Relaxed surfaces of LaPd4As2 (P42/mnm)

Miller indices refer to the conventional cell with roughly a = 7.9 Å, c = 4.1 Å. A slab's termination, or an adsorbate's site, needn't be the most stable one. Unless it was free, the lattice is the bulk crystal's, which may come from another functional.

A (221) slab with CO added as an adsorbate (As32CLa16OPd64), relaxed in r2SCAN with the first 57 atoms held:
114
Lattice="11.2988 0 0 0.4352 19.3123 0 0 0 24.8" pbc="T T F"
As 7.582 17.016 6.623
As 1.738 7.292 6.663
La 11.642 19.234 6.848
As 3.156 18.146 7.55
As 0.42 2.926 7.565
Pd 9.867 16.666 7.634
Pd 3.964 6.953 7.745
As 8.678 8.272 7.728
Pd 2.578 9.416 7.692
As 6.146 12.783 7.704
Pd 7.811 14.771 7.735
Pd 5.789 18.415 7.719
Pd 8.496 19.109 7.679
Pd 9.275 2.332 7.818
Pd 1.981 5.034 7.76
La 10.205 5.594 7.788
Pd 11.236 8.621 7.787
Pd 3.75 12.079 7.848
La 4.642 15.467 7.753
Pd 1.366 16.375 7.781
Pd 6.852 6.574 7.882
Pd 10.901 14.119 8.182
Pd 6.438 1.985 8.251
As 7.501 4.195 8.314
Pd 5.037 4.433 8.343
Pd 0.961 11.643 8.277
As 2.055 13.872 8.277
La 8.697 11.27 8.692
La 3.007 1.673 8.797
As 4.561 8.933 9.015
As 10.242 18.468 9.318
Pd 10.967 1.373 9.722
Pd 6.934 8.674 9.653
Pd 5.548 11.116 9.706
Pd 1.468 18.278 9.755
As 5.585 0.358 9.938
As 3.175 4.567 9.95
As 11.358 10.017 9.884
As 9.063 14.177 9.862
La 7.553 16.959 9.945
Pd 4.183 17.902 9.949
Pd 0.718 3.898 9.971
La 1.749 7.341 10.011
Pd 9.647 8.157 10.04
Pd 6.577 13.679 10.011
Pd 2.807 10.622 10.136
Pd 10.99 16.1 10.099
Pd 8.198 1.043 10.182
Pd 5.141 6.56 10.204
Pd 9.192 3.589 10.347
Pd 2.402 15.641 10.313
Pd 7.858 5.963 10.403
Pd 3.734 13.269 10.372
As 10.353 5.784 10.872
As 4.871 15.487 10.864
La 0.426 12.937 11.113
La 5.876 3.32 11.187
As 1.447 0.76 11.436
As 7.249 10.474 11.427
Pd 2.573 2.984 11.918
Pd 9.738 10.297 11.898
Pd 8.412 12.678 11.947
Pd 3.923 0.607 12.047
Pd 1.159 9.705 12.097
Pd 9.362 15.263 12.115
Pd 6.646 0.131 12.208
Pd 3.475 5.652 12.153
Pd 11.033 2.575 12.275
Pd 7.951 8.106 12.262
La 4.55 8.915 12.291
As 3.114 11.683 12.348
Pd 5.583 12.343 12.321
Pd 2.538 17.676 12.341
La 10.504 18.576 12.345
As 8.547 2.037 12.439
As 6.25 6.253 12.405
As 0.728 15.87 12.351
Pd 0.746 5.141 12.586
Pd 10.66 7.584 12.647
Pd 6.615 14.88 12.563
Pd 5.261 17.307 12.596
As 7.752 17.116 13.041
As 1.727 7.33 13.283
La 3.294 14.564 13.493
La 8.89 4.965 13.601
As 4.23 2.414 13.966
Pd 5.318 4.654 14.015
Pd 1.252 11.831 13.96
As 10.097 12.061 13.98
Pd 6.71 2.236 14.081
Pd 11.121 14.29 14.051
Pd 2.543 4.181 14.44
Pd 10.742 9.676 14.42
Pd 9.836 1.455 14.529
Pd 6.362 7.627 14.518
La 7.416 10.637 14.512
Pd 4.308 11.195 14.528
Pd 8.301 13.942 14.475
La 1.657 0.785 14.553
As 0.156 3.483 14.586
Pd 3.711 6.852 14.603
As 8.926 7.957 14.576
Pd 2.322 9.305 14.563
Pd 9.514 16.513 14.631
Pd 0.948 17.101 14.575
As 5.864 13.255 14.72
As 3.583 17.403 14.705
Pd 5.366 19.268 14.678
Pd 8.147 19.004 14.92
La 6.395 16.153 15.514
As 4.555 8.954 15.646
As 10.532 18.568 15.672
C 6.589 18.89 16.176
O 6.496 18.313 17.219
